Relaxed structures from a DFT study of an O vacancy holding one H in amorphous InGaZnO4 (cooled at 270 K/ps)

They can include metastable forms and reference structures, such as a clean host or a free molecule. Learned potentials proposed many of the starting structures, and made any amorphous part.

A periodic cell (Ga24HIn24O95Zn24, charge +1), relaxed in HSE06:
168
Lattice="12.8664 0 0 0 12.8664 0 0 0 12.8664" pbc="T T T"
In 7.495 0.26 0.126
Zn 2.384 5.736 0.079
O 3.807 7.082 0.09
O 7.774 4.104 0.288
O 6.665 7.009 0.492
O 5.316 0.696 0.612
O 9.757 6.738 0.575
Zn 9.648 10.737 0.725
O 11.772 4.496 0.84
Zn 3.736 12.36 0.779
Ga 3.309 8.83 0.866
Zn 10.718 0.69 1.069
Zn 8.177 8.125 1.098
O 4.088 10.547 1.251
Ga 0.235 3.338 1.371
In 0.173 10.134 1.384
O 8.053 11.622 1.4
O 12.494 1.493 1.48
In 3.479 2.661 1.495
O 2.099 4.293 1.51
O 2.353 0.877 1.643
O 4.94 4.547 1.719
Ga 10.667 5.69 1.801
O 1.696 8.843 1.817
O 7.593 1.468 1.921
Zn 8.154 3.286 2.021
Zn 5.394 6.576 2.036
O 11.032 10.028 2.067
Zn 5.821 0.886 2.535
O 4.221 8.134 2.492
O 9.295 4.747 2.574
O 10.246 0.244 2.923
O 8.359 8.731 2.914
O 11.315 6.928 3.033
O 0.423 11.571 3.03
Zn 8.282 12.66 2.955
In 0.845 0.813 3.163
O 4.5 2.185 3.23
In 4.748 10.345 3.201
O 0.631 3.342 3.31
Zn 11.361 11.583 3.325
Ga 1.947 4.735 3.356
O 1.247 6.368 3.434
O 6.796 6.512 3.493
In 10.295 8.727 3.594
Zn 5.214 4.045 3.693
In 2.412 8.098 3.714
O 5.326 12.3 3.803
O 7.145 3.708 3.865
Ga 8.148 5.319 3.912
Ga 7.138 8.185 4.234
O 3.482 4.746 4.352
Ga 12.541 6.823 4.451
O 3.091 10.033 4.514
Zn 4.016 0.793 4.603
Zn 1.535 11.124 4.64
O 2.191 0.239 4.746
O 8.032 0.484 4.714
O 5.759 9.298 4.652
O 12.352 1.146 4.752
In 10.172 1.251 4.791
O 10.648 3.224 4.803
O 10.7 10.521 4.774
O 0.603 8.437 4.911
Ga 12.501 3.288 4.964
Zn 7.123 2.243 5.127
O 9.369 5.616 5.253
O 12.603 5.202 5.433
O 11.01 8.005 5.517
O 3.308 7.474 5.684
O 8.143 8.007 5.723
O 5.451 1.423 5.906
O 5.666 5.212 5.939
Ga 3.905 5.731 5.911
O 1.109 2.745 6.032
Zn 9.41 11.386 6.033
In 6.425 12.388 6.084
Ga 11.754 9.736 6.188
O 7.657 10.791 6.197
O 0.333 11.316 6.24
Ga 9.686 4.076 6.314
In 4.284 9.409 6.276
In 0.831 0.646 6.375
O 8.491 2.64 6.457
Ga 9.633 7.089 6.486
O 10.029 0.318 6.647
Zn 1.491 8.029 6.65
O 4.749 11.425 6.985
O 11.216 3.717 7.338
Ga 12.443 5.207 7.304
Ga 2.151 3.389 7.407
O 3.047 5.044 7.394
Ga 6.741 4.973 7.355
In 7.566 9.159 7.424
O 10.589 10.622 7.415
O 8.57 5.088 7.556
O 12.814 9.178 7.614
O 2.56 9.491 7.64
Ga 8.82 1.343 7.727
In 4.578 2.288 7.664
O 5.613 8.564 7.685
O 10.985 6.336 7.805
O 0.741 6.633 7.769
Ga 1.104 10.697 7.906
O 2.065 12.467 7.948
O 7.379 0.265 7.976
O 9.109 7.949 8.132
Zn 11.157 12.45 8.095
O 12.523 1.065 8.162
O 6.122 3.497 8.375
O 0.695 4.071 8.445
Ga 3.835 11.996 8.484
Ga 11.715 2.729 8.8
O 6.508 6.01 8.891
In 12.12 7.755 9.001
O 9.958 1.783 9.107
In 2.089 5.85 9.148
Ga 5.454 7.449 9.116
Zn 9.825 10.105 9.122
O 4.449 0.764 9.201
In 9.281 6.077 9.305
O 3.686 7.156 9.427
O 7.878 10.182 9.383
Zn 0.976 0.369 9.512
Zn 7.312 12.018 9.521
H 3.047 1.547 9.644
In 2.853 8.995 9.754
O 0.856 10.966 9.788
O 2.195 1.992 9.876
O 3.733 10.843 9.91
O 10.566 11.921 9.882
Ga 6.513 4.342 10.007
O 1.099 7.791 10.113
O 11.1 9.182 10.202
O 8.332 4.517 10.475
O 11.666 3.196 10.577
O 11.292 6.358 10.582
O 5.828 8.283 10.752
In 10.655 0.889 10.922
O 8.626 7.197 10.943
Zn 7.69 8.954 10.934
O 1.975 4.885 11.004
O 12.682 0.423 11.058
O 6.364 2.695 11.163
In 12.068 11.002 11.195
O 6.69 12.643 11.183
In 4.959 0.988 11.281
Ga 2.295 3.13 11.318
O 5.479 5.312 11.294
Zn 2.349 11.184 11.363
Zn 8.434 2.982 11.616
In 12.403 4.871 11.592
In 10.47 7.969 11.846
O 3.024 0.083 11.894
Ga 0.889 8.082 11.936
Ga 5.388 7.024 11.999
O 2.452 9.186 11.981
O 3.858 2.83 12.29
O 9.304 1.456 12.405
Zn 8.247 5.842 12.356
O 0.958 2.795 12.531
O 12.295 9.086 12.484
O 8.876 9.301 12.539
O 0.614 6.44 12.665
O 10.828 12.035 12.714
In 0.988 0.652 12.773
In 5.73 3.917 12.792
O 0.833 11.426 12.753

A periodic cell (Ga24HIn24O95Zn24, charge +1), relaxed in r2SCAN:
168
Lattice="12.8664 0 0 0 12.8664 0 0 0 12.8664" pbc="T T T"
Zn 2.489 5.64 0.095
O 3.874 7.029 0.11
In 6.093 3.786 0.173
O 8.178 4.15 0.265
O 6.728 7.053 0.543
O 9.782 6.828 0.632
Zn 9.626 10.864 0.57
O 5.041 0.863 0.652
Zn 3.648 12.316 0.695
Ga 3.291 8.777 0.801
O 11.76 4.497 0.902
Zn 10.696 0.766 1.02
Zn 8.209 8.222 1.063
O 4.049 10.509 1.124
O 8.146 12.001 1.067
In 3.543 2.489 1.281
O 12.495 1.532 1.434
Ga 0.278 3.35 1.351
In 0.162 10.127 1.364
O 2.153 4.167 1.511
O 2.28 0.807 1.584
O 5.04 4.579 1.737
O 7.415 1.754 1.754
Ga 10.669 5.728 1.831
O 1.701 8.822 1.809
Zn 5.435 6.591 2.047
O 10.973 10.089 1.982
Zn 8.307 3.393 2.096
Zn 5.793 0.878 2.475
O 4.226 8.129 2.509
O 9.269 4.901 2.705
Zn 8.259 12.828 2.716
O 8.326 8.91 2.837
O 10.232 0.341 2.887
O 11.333 6.974 3.039
O 0.367 11.568 3.029
In 0.795 0.831 3.145
In 4.607 10.25 3.097
O 4.433 2.17 3.191
Zn 11.284 11.624 3.25
O 0.666 3.265 3.371
Ga 2.002 4.618 3.376
O 1.239 6.244 3.443
O 6.751 6.658 3.582
In 10.274 8.763 3.556
O 5.162 12.239 3.595
Zn 5.164 3.979 3.654
In 2.36 8.005 3.694
O 7.096 3.776 3.927
Ga 8.041 5.41 4.007
Ga 7.155 8.36 4.191
O 3.494 4.655 4.442
O 7.857 0.432 4.489
Zn 3.884 0.844 4.545
Ga 12.53 6.777 4.463
O 3.03 9.947 4.495
Zn 1.486 11.07 4.611
O 2.117 0.196 4.732
O 10.645 3.312 4.716
O 5.829 9.566 4.676
O 10.713 10.531 4.729
O 12.32 1.204 4.785
In 10.1 1.314 4.79
O 0.58 8.408 4.877
Ga 12.494 3.263 5.023
Zn 7.016 2.203 5.139
O 9.211 5.707 5.396
O 12.565 5.178 5.485
O 11.04 7.995 5.508
In 6.192 12.005 5.471
O 8.319 8.4 5.58
O 3.164 7.358 5.733
O 5.367 1.09 5.817
Zn 9.409 11.313 5.965
Ga 3.742 5.593 6.073
O 8.683 2.375 6.22
Ga 11.761 9.71 6.17
O 1.118 2.706 6.253
Ga 9.578 4.046 6.269
O 5.523 5.641 6.282
In 4.198 9.27 6.273
O 0.303 11.26 6.251
In 0.772 0.591 6.381
Ga 9.601 7.24 6.45
H 6.287 3.195 6.486
O 7.652 11.113 6.526
O 10.084 0.208 6.605
Zn 1.404 7.975 6.653
O 4.675 11.284 6.857
O 11.084 3.671 7.304
Ga 12.229 5.221 7.34
In 7.486 9.287 7.409
O 10.547 10.53 7.385
Ga 6.518 4.736 7.477
O 2.903 4.732 7.558
O 8.372 4.655 7.607
O 12.79 9.114 7.615
O 2.527 9.417 7.643
Ga 8.968 1.274 7.695
O 5.6 8.547 7.684
In 5.695 1.734 7.804
O 10.817 6.362 7.849
O 0.67 6.545 7.758
Ga 1.725 3.329 7.863
Ga 1.093 10.63 7.938
O 2.038 12.411 7.969
Zn 11.252 12.372 8.033
O 8.873 7.899 8.067
O 12.499 1.09 8.167
O 7.396 0.59 8.276
Ga 3.843 11.895 8.392
O 0.239 4.118 8.705
O 5.762 3.525 8.8
Ga 11.578 2.803 8.883
O 6.643 5.936 9.009
In 12.103 7.702 9.047
O 4.6 0.572 9.091
O 9.997 1.729 9.139
Ga 5.538 7.357 9.075
Zn 9.786 10.136 9.129
In 2.082 5.923 9.175
In 8.94 6.049 9.156
Zn 1.157 0.609 9.426
O 2.196 2.329 9.407
O 3.753 7.111 9.351
O 7.849 10.236 9.403
Zn 7.178 12.03 9.57
In 2.912 8.959 9.757
O 0.943 10.7 9.819
O 10.667 11.843 9.812
O 3.791 10.809 9.88
O 1.149 7.725 10.105
O 11.056 9.164 10.168
Ga 6.623 4.173 10.266
O 8.437 4.456 10.465
O 11.481 6.407 10.697
O 5.857 8.206 10.741
O 11.327 3.281 10.754
O 12.815 0.438 10.905
In 10.728 0.743 10.916
O 8.66 7.191 10.924
Zn 7.689 8.953 10.921
O 1.945 4.93 10.989
Ga 2.266 3.132 11.086
In 12.154 10.902 11.141
In 4.803 1.026 11.19
O 6.49 12.58 11.232
Zn 2.346 11.165 11.286
O 6.491 2.49 11.457
O 5.689 5.194 11.534
Zn 9.444 3.355 11.62
In 12.522 4.864 11.633
O 2.921 0.108 11.769
In 10.5 7.954 11.838
Ga 0.922 7.996 11.939
Ga 5.469 6.958 12.025
O 2.47 9.131 11.954
O 3.794 2.827 12.056
O 9.51 1.564 12.426
O 0.897 2.865 12.376
Zn 8.292 5.924 12.383
O 12.338 9.044 12.457
O 8.894 9.355 12.479
O 10.948 12.086 12.618
In 0.938 0.657 12.719
In 7.5 0.731 12.705
O 0.862 11.403 12.723
O 0.734 6.41 12.799

A periodic cell (Ga24HIn24O95Zn24, charge +1), relaxed in HSE06:
168
Lattice="12.8664 0 0 0 12.8664 0 0 0 12.8664" pbc="T T T"
Zn 2.499 5.64 0.095
O 3.877 7.042 0.103
In 6.081 3.804 0.157
O 8.159 4.143 0.259
O 6.732 7.057 0.537
O 9.794 6.813 0.623
Zn 9.629 10.857 0.569
O 5.025 0.863 0.651
Zn 3.647 12.305 0.695
Ga 3.281 8.779 0.804
O 11.784 4.508 0.908
Zn 10.706 0.756 1.019
Zn 8.229 8.206 1.074
O 4.05 10.5 1.141
O 8.169 12.012 1.07
In 3.533 2.464 1.267
Ga 0.286 3.343 1.344
O 12.505 1.53 1.427
In 0.166 10.135 1.356
O 2.167 4.148 1.507
O 2.267 0.805 1.579
O 5.057 4.582 1.728
O 7.419 1.729 1.758
Ga 10.671 5.721 1.833
O 1.696 8.838 1.816
O 10.996 10.085 1.994
Zn 8.283 3.396 2.087
Zn 5.445 6.6 2.05
Zn 5.778 0.872 2.468
O 4.207 8.121 2.51
O 9.276 4.89 2.704
Zn 8.289 12.848 2.722
O 10.254 0.353 2.904
O 8.358 8.879 2.855
O 11.33 6.962 3.049
O 0.373 11.574 3.021
In 0.794 0.827 3.139
In 4.594 10.238 3.107
O 4.422 2.166 3.174
Zn 11.295 11.619 3.264
O 0.672 3.265 3.365
Ga 2.014 4.606 3.362
O 1.258 6.232 3.427
Zn 5.163 3.97 3.64
O 6.768 6.652 3.577
In 10.301 8.765 3.561
O 5.168 12.223 3.599
In 2.356 8.001 3.691
O 7.101 3.769 3.924
Ga 8.05 5.401 4.005
Ga 7.161 8.352 4.194
O 3.491 4.645 4.44
Ga 12.552 6.75 4.439
O 7.864 0.426 4.502
Zn 3.889 0.846 4.546
O 3.022 9.938 4.496
Zn 1.489 11.083 4.612
O 2.113 0.207 4.727
O 10.668 3.303 4.747
O 5.816 9.539 4.657
O 10.698 10.54 4.737
O 12.336 1.202 4.781
In 10.124 1.321 4.804
O 0.583 8.364 4.868
Ga 12.516 3.265 5.021
Zn 7.038 2.192 5.145
O 9.212 5.704 5.398
O 12.572 5.179 5.493
O 11.018 8.023 5.511
In 6.18 12.005 5.472
O 8.284 8.381 5.605
O 3.167 7.356 5.731
O 5.363 1.073 5.834
Zn 9.388 11.334 5.974
Ga 3.734 5.59 6.065
O 8.7 2.385 6.232
Ga 11.725 9.723 6.19
O 1.118 2.702 6.255
Ga 9.581 4.056 6.281
O 5.51 5.604 6.273
In 4.191 9.263 6.272
O 0.299 11.265 6.255
In 0.776 0.593 6.375
Ga 9.592 7.245 6.45
H 6.287 3.161 6.497
O 7.626 11.091 6.508
O 10.078 0.221 6.608
Zn 1.39 7.975 6.649
O 4.664 11.271 6.851
O 11.064 3.703 7.338
Ga 12.22 5.236 7.347
In 7.475 9.282 7.414
O 10.528 10.55 7.391
Ga 6.506 4.735 7.481
O 2.887 4.747 7.557
O 8.356 4.675 7.6
O 12.774 9.123 7.613
O 2.515 9.413 7.637
Ga 8.979 1.292 7.706
O 5.594 8.545 7.681
In 5.71 1.72 7.812
O 0.663 6.553 7.774
Ga 1.721 3.338 7.86
O 10.813 6.383 7.859
Ga 1.09 10.63 7.93
O 2.039 12.411 7.959
Zn 11.249 12.387 8.037
O 8.857 7.898 8.066
O 12.503 1.094 8.152
O 7.415 0.599 8.289
Ga 3.837 11.894 8.383
O 0.238 4.12 8.691
O 5.772 3.513 8.794
Ga 11.583 2.824 8.896
O 6.618 5.939 9.004
O 4.618 0.557 9.095
In 8.902 6.058 9.144
Ga 5.525 7.364 9.077
In 12.103 7.711 9.051
Zn 9.79 10.144 9.137
O 10.021 1.724 9.151
In 2.08 5.935 9.174
Zn 1.146 0.619 9.413
O 2.192 2.337 9.399
O 3.742 7.125 9.356
O 7.851 10.239 9.406
Zn 7.177 12.035 9.584
In 2.896 8.961 9.748
O 0.923 10.726 9.808
O 10.685 11.843 9.819
O 3.772 10.798 9.861
O 1.152 7.743 10.098
O 11.057 9.163 10.173
Ga 6.61 4.167 10.265
O 8.42 4.462 10.457
O 11.529 6.441 10.72
O 5.867 8.198 10.74
O 11.331 3.326 10.753
O 12.815 0.474 10.91
In 10.737 0.726 10.92
O 8.678 7.184 10.918
Zn 7.697 8.946 10.922
O 1.935 4.927 10.969
Ga 2.258 3.134 11.078
In 12.152 10.892 11.142
In 4.804 1.023 11.199
O 6.501 12.607 11.245
Zn 2.334 11.162 11.274
O 6.468 2.501 11.464
O 5.685 5.203 11.527
Zn 9.443 3.35 11.592
In 12.527 4.883 11.644
O 2.928 0.093 11.773
In 10.503 7.95 11.836
Ga 0.915 7.999 11.931
Ga 5.47 6.965 12.028
O 2.462 9.133 11.954
O 3.779 2.814 12.051
O 9.513 1.556 12.405
O 0.906 2.864 12.378
Zn 8.293 5.921 12.38
O 12.338 9.048 12.455
O 8.906 9.339 12.486
O 10.95 12.081 12.611
In 0.944 0.657 12.712
In 7.512 0.73 12.717
O 0.844 11.411 12.716
O 0.757 6.415 12.789

A periodic cell (Ga24HIn24O95Zn24, charge +1), relaxed in r2SCAN:
168
Lattice="12.8664 0 0 0 12.8664 0 0 0 12.8664" pbc="T T T"
In 7.536 0.292 0.079
Zn 2.361 5.681 0.119
O 3.811 7.019 0.152
O 7.746 4.089 0.27
O 5.343 0.692 0.577
O 9.748 6.76 0.637
O 6.685 7.032 0.561
Zn 3.805 12.282 0.642
Zn 9.752 10.778 0.685
O 11.698 4.442 0.758
Ga 3.311 8.78 0.823
Zn 10.809 0.76 1.05
O 4.147 10.473 1.139
Zn 8.193 8.171 1.166
Ga 0.215 3.363 1.346
O 8.124 11.62 1.331
In 0.239 10.156 1.385
O 2.484 0.642 1.502
O 12.612 1.502 1.48
O 2.053 4.207 1.479
In 3.442 2.55 1.56
O 4.917 4.522 1.763
Ga 10.687 5.649 1.792
O 1.73 8.817 1.826
O 7.648 1.45 1.925
Zn 8.156 3.275 2.003
Zn 5.386 6.519 2.059
O 11.084 10.043 2.079
Zn 5.874 0.821 2.475
O 9.283 4.731 2.549
O 4.259 8.116 2.525
O 10.324 0.254 2.866
Zn 8.374 12.626 2.881
O 11.334 6.882 3.042
O 8.375 8.737 2.998
In 4.69 10.237 3.128
O 0.498 11.604 3.056
In 1.058 0.844 3.158
O 4.669 2.13 3.243
H 2.189 2.391 3.284
O 0.24 3.712 3.276
Zn 11.445 11.6 3.32
Ga 1.925 4.56 3.363
O 1.351 6.272 3.365
O 6.774 6.517 3.517
In 10.358 8.737 3.605
In 2.423 8.01 3.718
O 5.282 12.222 3.704
Zn 5.206 4.039 3.758
O 7.153 3.701 3.877
Ga 8.147 5.326 3.886
Ga 12.648 6.663 4.327
Ga 7.117 8.186 4.282
O 3.419 4.589 4.438
O 3.063 9.938 4.506
Zn 3.989 0.904 4.602
O 8.091 0.343 4.67
In 10.274 1.227 4.715
O 12.457 1.281 4.725
O 5.816 9.441 4.697
Zn 1.558 11.095 4.688
O 10.565 3.222 4.836
O 0.546 8.311 4.845
O 10.663 10.649 4.779
O 2.271 0.15 4.861
Zn 7.202 2.123 4.988
Ga 12.459 3.306 4.992
O 9.378 5.665 5.207
O 12.59 5.185 5.492
O 10.815 8.15 5.587
In 6.244 12.054 5.608
O 3.238 7.333 5.762
O 5.559 1.271 5.857
O 7.927 7.926 5.872
O 5.548 5.215 5.966
Ga 3.739 5.539 6.038
Zn 9.369 11.517 6.018
Ga 11.59 9.791 6.246
O 0.3 11.349 6.249
O 1.152 2.748 6.271
Ga 9.575 4.103 6.279
In 4.218 9.302 6.288
In 0.829 0.641 6.395
O 8.326 2.688 6.507
Ga 9.519 7.112 6.526
O 7.666 10.922 6.45
O 10.104 0.413 6.627
Zn 1.377 8.02 6.608
O 4.661 11.367 6.867
O 11.065 3.757 7.349
Ga 6.677 5.104 7.349
Ga 12.302 5.27 7.332
O 8.513 5.228 7.497
In 7.515 9.196 7.529
O 10.519 10.746 7.464
O 2.989 4.759 7.601
O 12.728 9.188 7.584
O 2.475 9.469 7.576
Ga 8.935 1.415 7.7
O 10.911 6.41 7.815
O 0.727 6.616 7.756
O 5.553 8.628 7.764
In 5.79 1.719 7.885
Ga 1.797 3.359 7.875
Ga 1.052 10.697 7.907
O 2.037 12.457 8.029
Zn 11.197 12.525 8.147
O 7.441 0.473 8.165
O 12.534 1.151 8.185
O 9.093 8.027 8.213
O 6.09 3.632 8.403
Ga 3.837 11.925 8.431
O 0.318 4.194 8.669
Ga 11.634 2.81 8.834
O 6.498 6.086 8.937
In 12.081 7.776 9.019
O 4.63 0.6 9.119
O 9.983 1.782 9.13
In 2.057 5.926 9.213
Ga 5.421 7.518 9.199
Zn 9.812 10.145 9.166
In 9.242 6.122 9.342
O 3.652 7.21 9.418
Zn 1.189 0.692 9.473
O 2.26 2.384 9.46
O 7.871 10.212 9.48
Zn 7.337 12.025 9.559
In 2.71 9.023 9.719
O 0.952 10.632 9.81
O 3.784 10.787 9.868
O 10.627 11.946 9.923
Ga 6.519 4.41 10.05
O 1.034 7.7 10.149
O 11.076 9.196 10.235
O 8.353 4.507 10.441
O 11.256 6.338 10.59
O 11.552 3.106 10.675
O 5.827 8.311 10.84
O 12.859 0.361 10.935
In 10.796 0.937 10.958
O 1.978 4.929 11.038
O 8.59 7.195 11.023
Zn 7.692 8.971 11.019
O 6.364 2.701 11.109
In 4.923 1.016 11.216
Ga 2.317 3.141 11.177
In 12.155 10.978 11.166
O 6.667 12.658 11.18
O 5.481 5.322 11.349
Zn 2.389 11.172 11.303
Zn 8.501 3.002 11.598
In 12.406 4.828 11.567
O 3.034 0.103 11.72
In 10.479 7.957 11.89
Ga 0.88 8.032 11.981
O 2.446 9.124 11.973
Ga 5.404 7.026 12.066
O 3.82 2.79 12.268
O 9.356 1.477 12.413
O 0.961 2.782 12.403
Zn 8.227 5.861 12.452
O 12.305 9.076 12.512
O 8.907 9.322 12.592
In 1.051 0.642 12.73
O 0.582 6.404 12.732
O 0.913 11.396 12.716
O 10.967 12.085 12.727
In 5.68 3.853 12.809

A periodic cell (Ga24HIn24O95Zn24, charge +1), relaxed in HSE06:
168
Lattice="12.8664 0 0 0 12.8664 0 0 0 12.8664" pbc="T T T"
In 7.55 0.274 0.083
Zn 2.367 5.68 0.092
O 3.809 7.034 0.143
O 7.723 4.079 0.268
O 5.361 0.653 0.562
O 9.753 6.742 0.622
O 6.682 7.035 0.554
Zn 3.811 12.27 0.643
Zn 9.763 10.764 0.693
O 11.712 4.449 0.771
Ga 3.297 8.778 0.829
Zn 10.836 0.737 1.059
Zn 8.204 8.155 1.164
O 4.142 10.46 1.157
Ga 0.228 3.363 1.349
O 8.148 11.628 1.335
In 0.238 10.158 1.377
O 2.482 0.633 1.494
O 12.629 1.505 1.475
In 3.414 2.54 1.547
O 2.058 4.209 1.478
O 4.919 4.529 1.75
Ga 10.675 5.644 1.797
O 1.719 8.829 1.831
O 7.643 1.44 1.918
Zn 8.132 3.277 2.001
Zn 5.388 6.529 2.058
O 11.102 10.03 2.096
Zn 5.862 0.811 2.456
O 4.234 8.109 2.53
O 9.278 4.725 2.555
O 10.353 0.259 2.887
Zn 8.404 12.651 2.879
O 8.393 8.715 3.002
O 0.504 11.605 3.049
O 11.325 6.87 3.052
In 4.675 10.225 3.138
In 1.059 0.835 3.151
O 4.652 2.121 3.21
H 2.181 2.378 3.26
O 0.26 3.714 3.282
Zn 11.456 11.583 3.338
Ga 1.935 4.572 3.354
O 1.357 6.277 3.359
O 6.78 6.515 3.517
In 10.364 8.73 3.613
Zn 5.195 4.022 3.727
In 2.412 8.015 3.72
O 5.289 12.209 3.709
O 7.146 3.691 3.878
Ga 8.137 5.314 3.889
Ga 12.654 6.646 4.318
Ga 7.12 8.181 4.28
O 3.418 4.586 4.436
O 3.058 9.932 4.512
Zn 3.999 0.901 4.592
O 8.11 0.347 4.676
In 10.304 1.23 4.726
O 12.476 1.28 4.724
O 5.804 9.421 4.681
Zn 1.562 11.11 4.692
O 0.541 8.286 4.845
O 10.657 10.643 4.79
O 2.272 0.162 4.856
O 10.594 3.213 4.873
Zn 7.22 2.119 5.009
Ga 12.485 3.306 4.995
O 9.352 5.653 5.22
O 12.593 5.186 5.501
O 10.787 8.156 5.592
In 6.232 12.052 5.607
O 3.238 7.334 5.757
O 5.567 1.261 5.871
O 7.92 7.935 5.871
O 5.545 5.218 5.981
Ga 3.743 5.542 6.032
Zn 9.353 11.534 6.02
O 1.154 2.746 6.278
Ga 9.582 4.111 6.295
In 4.216 9.294 6.288
Ga 11.55 9.782 6.265
O 0.308 11.372 6.26
In 0.842 0.645 6.393
O 7.648 10.923 6.442
O 8.339 2.701 6.521
Ga 9.498 7.111 6.531
O 10.102 0.424 6.628
Zn 1.37 8.018 6.607
O 4.659 11.357 6.866
Ga 12.296 5.283 7.339
O 11.051 3.787 7.386
Ga 6.671 5.098 7.358
O 8.505 5.244 7.51
In 7.513 9.203 7.522
O 10.5 10.758 7.467
O 2.979 4.772 7.596
O 12.715 9.198 7.578
O 2.467 9.469 7.57
Ga 8.947 1.431 7.707
O 10.91 6.43 7.824
O 0.722 6.623 7.771
O 5.558 8.631 7.757
In 5.797 1.708 7.897
Ga 1.8 3.37 7.875
Ga 1.052 10.702 7.899
O 2.043 12.46 8.03
Zn 11.194 12.541 8.147
O 7.457 0.494 8.181
O 12.544 1.162 8.177
O 9.066 8.021 8.209
O 6.102 3.615 8.403
Ga 3.836 11.921 8.429
O 0.322 4.198 8.659
Ga 11.652 2.819 8.839
O 6.452 6.073 8.935
In 12.081 7.786 9.018
O 4.646 0.586 9.124
O 10.011 1.776 9.131
In 2.062 5.935 9.211
Ga 5.408 7.525 9.191
Zn 9.819 10.161 9.178
In 9.241 6.128 9.34
O 3.638 7.232 9.407
Zn 1.187 0.705 9.467
O 2.264 2.393 9.457
O 7.877 10.217 9.474
Zn 7.341 12.029 9.563
In 2.688 9.028 9.711
O 0.94 10.64 9.802
O 3.768 10.774 9.855
O 10.652 11.954 9.93
Ga 6.507 4.415 10.048
O 1.027 7.711 10.142
O 11.079 9.193 10.235
O 8.338 4.521 10.448
O 11.251 6.345 10.593
O 11.575 3.117 10.678
O 5.829 8.302 10.832
O 12.863 0.378 10.944
In 10.805 0.941 10.958
O 2.019 4.928 11.02
O 8.597 7.198 11.013
Zn 7.691 8.968 11.011
O 6.342 2.709 11.109
In 4.935 1.002 11.226
Ga 2.324 3.143 11.174
In 12.159 10.984 11.168
O 6.687 12.678 11.182
Zn 2.382 11.167 11.297
O 5.481 5.327 11.355
Zn 8.459 2.99 11.595
In 12.373 4.842 11.579
O 3.048 0.088 11.722
In 10.471 7.957 11.881
Ga 0.868 8.037 11.97
O 2.43 9.124 11.975
Ga 5.402 7.032 12.065
O 3.823 2.78 12.279
O 9.352 1.466 12.386
O 0.989 2.775 12.413
Zn 8.221 5.853 12.437
O 12.297 9.075 12.511
O 8.915 9.311 12.593
In 1.065 0.641 12.725
O 0.586 6.396 12.694
O 0.898 11.401 12.713
O 10.97 12.078 12.726
In 5.663 3.862 12.801
